Relaxed surfaces of Mo2GaC (P63/mmc)

Miller indices refer to the conventional cell with roughly a = 3.0 Å, c = 13.1 Å. A slab's termination, or an adsorbate's site, needn't be the most stable one. Unless it was free, the lattice is the bulk crystal's, which may come from another functional.

A (10-10) slab with Ga4 beyond the crystal's formula (C8Ga12Mo16), relaxed in r2SCAN:
36
Lattice="3.0564 0 0 0 13.0896 0 0 0 29.579" pbc="T T F"
Ga 3.033 12.011 8.924
Ga 0.001 3.169 9.188
Mo 1.53 1.114 10.081
Ga 0.006 9.712 10.067
Mo 1.528 5.19 10.167
C 0 6.509 10.63
C 0.001 13.008 10.851
Mo 1.528 7.686 11.514
Ga 1.528 3.205 11.776
Mo 1.528 11.845 11.754
Mo 3.056 1.095 12.578
Mo 0 5.459 12.573
Ga 0.003 9.78 12.698
C 1.528 6.678 13.367
C 1.528 13 13.447
Ga 0.001 3.289 14.254
Mo 0 7.704 14.399
Mo 0 11.906 14.414
Mo 1.528 1.183 15.165
Mo 1.528 5.386 15.18
Ga 1.528 9.8 15.325
C 0 0.089 16.132
C 0 6.412 16.212
Ga 1.525 3.309 16.881
Mo 1.528 7.631 17.006
Mo 1.529 11.995 17.001
Mo 0 1.245 17.825
Ga 0 9.884 17.803
Mo 0 5.404 18.065
C 1.527 0.082 18.728
C 1.528 6.581 18.949
Mo 0 7.9 19.412
Ga 1.522 3.378 19.512
Mo 3.055 11.976 19.498
Ga 1.528 9.92 20.391
Ga 1.552 1.079 20.655

A (10-10) slab with Ga6 beyond the crystal's formula (C8Ga14Mo16), relaxed in r2SCAN:
38
Lattice="3.0564 0 0 0 13.0896 0 0 0 31.3436" pbc="T T F"
Ga 0.088 0.954 8.337
Ga 0.068 11.887 9.79
Ga 0.081 3.219 10.056
Mo 1.609 1.14 10.985
Mo 1.609 5.205 11.05
Ga 0.08 9.626 10.965
C 0.081 6.511 11.526
C 0.081 13.008 11.704
Mo 1.608 7.682 12.425
Mo 1.609 11.864 12.61
Ga 1.609 3.22 12.663
Mo 0.081 1.11 13.467
Mo 0.081 5.445 13.461
Ga 0.081 9.787 13.578
C 1.609 6.646 14.275
C 1.608 13.024 14.328
Ga 0.081 3.285 15.152
Mo 0.082 7.707 15.271
Mo 0.08 11.913 15.273
Mo 1.608 1.177 16.07
Mo 1.61 5.382 16.073
Ga 1.609 9.804 16.192
C 0.08 0.066 17.016
C 0.081 6.444 17.068
Ga 1.609 3.302 17.765
Mo 1.609 7.645 17.882
Mo 1.609 11.98 17.877
Mo 0.081 1.225 18.733
Ga 0.081 9.869 18.681
Mo 0.08 5.408 18.919
C 1.609 0.082 19.64
C 1.609 6.579 19.818
Mo 0.081 7.884 20.294
Ga 1.608 3.464 20.379
Mo 0.081 11.95 20.359
Ga 1.609 9.871 21.287
Ga 1.596 1.202 21.553
Ga 1.616 12.135 23.006

A (10-10) slab with Ga2 beyond the crystal's formula (C8Ga10Mo16), relaxed in r2SCAN:
34
Lattice="3.0564 0 0 0 13.0896 0 0 0 26.0499" pbc="T T F"
Ga 1.528 3.272 7.349
Mo 0 1.359 8.419
Mo 0 5.185 8.419
Ga 0 9.817 8.401
C 1.528 0.053 8.904
C 1.528 6.492 8.904
Mo 0 7.59 9.842
Mo 0 12.044 9.842
Ga 0 3.272 10.098
Ga 1.528 9.817 10.716
Mo 1.528 1.139 10.873
Mo 1.528 5.406 10.873
C 0 6.587 11.7
C 0 13.047 11.7
Ga 1.528 3.272 12.569
Mo 1.528 7.742 12.586
Mo 1.528 11.892 12.586
Mo 0 1.197 13.464
Mo 0 5.347 13.464
Ga 0 9.817 13.481
C 1.528 0.042 14.35
C 1.528 6.502 14.35
Mo 0 7.683 15.177
Mo 0 11.951 15.177
Ga 0 3.272 15.334
Ga 1.528 9.817 15.951
Mo 1.528 1.046 16.207
Mo 1.528 5.499 16.207
C 0 6.598 17.145
C 0 13.037 17.145
Ga 1.528 3.272 17.649
Mo 1.528 7.904 17.631
Mo 1.528 11.73 17.631
Ga 0 9.817 18.701

A (10-10) slab with Ga2 beyond the crystal's formula (C16Ga18Mo32), relaxed in r2SCAN:
66
Lattice="3.0564 0 0 0 26.1791 0 0 0 26.0499" pbc="T T F"
Ga 1.528 16.23 7.384
Ga 1.528 3.399 7.459
Mo 0 18.224 8.345
Mo 0 14.266 8.408
Ga 0 22.948 8.375
Mo 0 1.434 8.46
Mo 0 5.335 8.517
C 1.528 19.558 8.798
C 1.528 0.112 8.918
C 1.528 12.957 8.909
C 1.528 6.634 9.023
Mo 0 20.671 9.71
Mo 0 25.175 9.831
Mo 0 11.913 9.921
Mo 0 7.685 10.03
Ga 0 16.286 10.025
Ga 0 3.346 10.148
Ga 1.528 9.815 10.735
Ga 1.528 22.907 10.666
Mo 1.528 14.143 10.82
Mo 1.528 18.477 10.757
Mo 1.528 1.179 10.897
Mo 1.528 5.467 10.954
C 0 19.68 11.581
C 0 12.941 11.657
C 0 26.151 11.702
C 0 6.678 11.77
Ga 1.528 16.333 12.488
Mo 1.528 20.817 12.485
Ga 1.528 3.304 12.619
Mo 1.528 24.979 12.57
Mo 1.528 11.886 12.669
Mo 1.528 7.769 12.755
Mo 0 18.41 13.295
Mo 0 14.293 13.381
Ga 0 22.875 13.431
Mo 0 1.2 13.48
Mo 0 5.362 13.565
Ga 0 9.846 13.561
C 1.528 0.028 14.348
C 1.528 19.501 14.28
C 1.528 13.238 14.392
C 1.528 6.499 14.468
Mo 0 20.712 15.096
Mo 0 12.036 15.23
Mo 0 25 15.153
Mo 0 7.702 15.293
Ga 0 16.364 15.315
Ga 0 3.272 15.384
Ga 1.528 22.833 15.902
Ga 1.528 9.893 16.025
Mo 1.528 18.494 16.02
Mo 1.528 14.266 16.129
Mo 1.528 1.004 16.219
Mo 1.528 5.508 16.34
C 0 19.546 17.027
C 0 13.222 17.141
C 0 26.067 17.132
C 0 6.621 17.252
Mo 1.528 20.844 17.532
Mo 1.528 11.913 17.642
Mo 1.528 24.745 17.59
Ga 1.528 3.231 17.675
Mo 1.528 7.955 17.705
Ga 0 22.78 18.591
Ga 0 9.949 18.666

A (10-10) slab with CGa7 beyond the crystal's formula (C18Ga24Mo34), relaxed in r2SCAN:
76
Lattice="3.0564 0 0 0 26.1791 0 0 0 31.3436" pbc="T T F"
Ga 0 5.326 8.232
C 1.528 6.48 9.25
Ga 0 11.955 9.719
Ga 0 3.31 9.877
Ga 0 16.214 9.974
Mo 0 7.563 10.077
Ga 1.528 9.756 10.647
Mo 1.528 5.311 11.033
Mo 1.528 14.232 10.976
Mo 1.528 18.208 10.961
Ga 1.528 22.97 11.005
Mo 1.528 1.492 11.106
C 0 19.542 11.421
C 0 0.169 11.566
C 0 12.972 11.649
C 0 6.556 11.813
Mo 1.528 20.668 12.329
Mo 1.528 25.204 12.464
Mo 1.528 11.836 12.58
Ga 1.528 16.252 12.618
Mo 1.528 7.738 12.737
Ga 1.528 3.351 12.827
Ga 0 22.931 13.277
Mo 0 14.129 13.446
Mo 0 18.454 13.365
Ga 0 9.801 13.522
Mo 0 1.19 13.556
Mo 0 5.435 13.598
C 1.528 19.668 14.18
C 1.528 13.003 14.349
C 1.528 26.16 14.349
C 1.528 6.58 14.486
Ga 0 16.34 15.107
Mo 0 20.818 15.07
Mo 0 24.984 15.208
Ga 0 3.298 15.317
Mo 0 11.904 15.292
Mo 0 7.711 15.388
Mo 1.528 18.468 15.956
Ga 1.528 22.882 16.027
Mo 1.528 1.196 16.136
Mo 1.528 14.275 16.052
Ga 1.528 9.839 16.237
Mo 1.528 5.361 16.274
C 0 19.599 16.858
C 0 0.019 16.995
C 0 13.176 16.995
C 0 6.511 17.164
Mo 1.528 20.744 17.746
Ga 1.528 16.378 17.821
Mo 1.528 24.989 17.788
Mo 1.528 12.05 17.898
Mo 1.528 7.725 17.978
Ga 1.528 3.249 18.066
Ga 0 22.828 18.517
Mo 0 18.441 18.607
Ga 0 9.927 18.726
Mo 0 14.343 18.763
Mo 0 0.975 18.879
Mo 0 5.511 19.015
C 1.528 19.623 19.53
C 1.528 13.208 19.695
C 1.528 26.01 19.778
C 1.528 6.637 19.923
Mo 0 24.687 20.238
Ga 0 3.209 20.339
Mo 0 20.868 20.31
Mo 0 7.972 20.382
Mo 0 11.947 20.368
Ga 0 16.423 20.697
Mo 1.528 18.617 21.267
Ga 1.528 9.965 21.369
Ga 1.528 22.869 21.466
Ga 1.528 14.224 21.625
C 0 19.699 22.094
Ga 1.528 20.853 23.112

A (10-10) slab with CGa9 beyond the crystal's formula (C16Ga24Mo30), relaxed in r2SCAN:
70
Lattice="6.1127 0 0 0 13.0896 0 0 0 29.579" pbc="T T F"
Ga 3.186 7.527 8.986
Ga 5.962 7.522 8.976
Ga 3.167 3.428 9.294
Ga 6.003 3.427 9.282
Mo 1.521 5.488 10.071
Ga 3.045 9.906 10.089
Ga 6.094 9.899 10.09
Mo 1.529 1.335 10.215
Mo 4.586 1.343 10.175
C 0.005 0.013 10.655
C 3.055 0.014 10.656
C 3.064 6.562 10.845
C 6.091 6.565 10.834
Mo 4.586 11.947 11.535
Mo 1.531 11.926 11.568
Ga 1.519 3.365 11.749
Ga 4.585 3.367 11.745
Mo 4.579 7.684 11.694
Mo 1.522 7.789 11.765
Mo 0.01 1.094 12.589
Mo 3.047 1.092 12.589
Mo 0.033 5.444 12.588
Mo 3.024 5.422 12.595
Ga 3.091 9.837 12.696
Ga 6.071 9.836 12.7
C 4.582 6.586 13.421
C 1.528 12.965 13.391
C 4.585 12.987 13.391
C 1.524 6.63 13.479
Ga 0.003 3.264 14.249
Ga 3.05 3.264 14.273
Mo 0.002 7.737 14.416
Mo 3.05 7.712 14.404
Mo 3.058 11.917 14.39
Mo 6.108 11.92 14.396
Mo 1.527 1.172 15.189
Mo 4.59 1.17 15.183
Mo 1.534 5.378 15.175
Mo 4.583 5.353 15.163
Ga 1.534 9.826 15.306
Ga 4.581 9.826 15.33
C 3.061 6.46 16.1
C 0 0.103 16.188
C 3.057 0.125 16.188
C 0.003 6.503 16.158
Ga 1.493 3.252 16.883
Ga 4.626 3.254 16.879
Mo 4.552 7.646 16.991
Mo 1.56 7.667 16.984
Mo 1.538 11.997 16.99
Mo 4.574 11.996 16.99
Mo 3.062 5.301 17.814
Ga 0 9.722 17.834
Ga 3.066 9.725 17.83
Mo 0.006 5.406 17.885
Mo 6.111 1.142 18.044
Mo 3.054 1.164 18.011
C 1.521 6.528 18.734
C 4.606 6.524 18.746
C 1.53 13.076 18.923
C 4.58 13.077 18.924
Mo 6.111 11.747 19.404
Mo 3.055 11.755 19.364
Ga 1.539 3.183 19.49
Ga 4.604 3.19 19.489
Mo 3.063 7.601 19.508
Ga 1.418 9.662 20.285
Ga 4.694 9.662 20.297
Ga 1.398 5.563 20.593
Ga 4.736 5.567 20.603
